Relaxed structures: Cu(111) on CdF2(111) (fluorite structure)

The metal film is strained to fit the substrate, and the learned potential PET-MAD placed it. DFT then relaxed the substrate's upper half and the film's two nearest planes, with the rest of the film rigid.

The substrate's slab alone (12 Cd and 24 F atoms), relaxed in r2SCAN+rVV10:
36
Lattice="3.7932 6.57 0 -7.5864 0 0 0 0 27.2344" pbc="T T F"
F -3.795 2.188 5.5
F -0.002 2.188 5.5
F -1.899 5.473 5.5
F 1.894 5.473 5.5
Cd -5.692 1.092 6.283
Cd -1.899 1.092 6.283
Cd -3.796 4.377 6.283
Cd -0.002 4.377 6.283
F -1.899 3.282 7.06
F 1.895 3.282 7.06
F -0.002 6.567 7.06
F 3.791 6.567 7.06
F -5.691 1.094 8.609
F -1.897 1.094 8.609
F -3.794 4.379 8.609
F -0.001 4.379 8.609
Cd -3.793 0 9.387
Cd 0 0 9.387
Cd -1.897 3.285 9.387
Cd 1.897 3.285 9.387
F -3.794 2.189 10.165
F -0.001 2.189 10.165
F -1.897 5.474 10.165
F 1.896 5.474 10.165
F -1.899 3.283 11.714
F 1.894 3.283 11.714
F -0.003 6.568 11.714
F 3.791 6.568 11.714
Cd -3.796 2.187 12.49
Cd -0.003 2.187 12.49
Cd -1.9 5.472 12.49
Cd 1.893 5.472 12.49
F -5.693 1.093 13.274
F -1.9 1.093 13.274
F -3.797 4.377 13.274
F -0.004 4.377 13.274

The strained film alone (36 Cu atoms), relaxed in r2SCAN+rVV10:
36
Lattice="3.7932 6.57 0 -7.5864 0 0 0 0 27.2344" pbc="T T F"
Cu -5.031 0.652 15.51
Cu -2.502 0.652 15.51
Cu 0.027 0.652 15.51
Cu -3.766 2.842 15.51
Cu -1.237 2.842 15.51
Cu 1.292 2.842 15.51
Cu -2.502 5.032 15.51
Cu 0.027 5.032 15.51
Cu 2.556 5.032 15.51
Cu -5.031 2.112 17.545
Cu -2.503 2.112 17.545
Cu 0.026 2.112 17.545
Cu -3.767 4.302 17.545
Cu -1.238 4.302 17.545
Cu 1.291 4.302 17.545
Cu -2.503 6.492 17.545
Cu 0.026 6.492 17.545
Cu 2.555 6.492 17.545
Cu -6.296 1.382 19.591
Cu -3.767 1.382 19.591
Cu -1.239 1.382 19.591
Cu -5.032 3.572 19.591
Cu -2.503 3.572 19.591
Cu 0.026 3.572 19.591
Cu -3.767 5.762 19.591
Cu -1.239 5.762 19.591
Cu 1.29 5.762 19.591
Cu -5.032 0.652 21.646
Cu -2.503 0.652 21.646
Cu 0.026 0.652 21.646
Cu -3.767 2.842 21.646
Cu -1.239 2.842 21.646
Cu 1.29 2.842 21.646
Cu -2.503 5.032 21.646
Cu 0.026 5.032 21.646
Cu 2.555 5.032 21.646
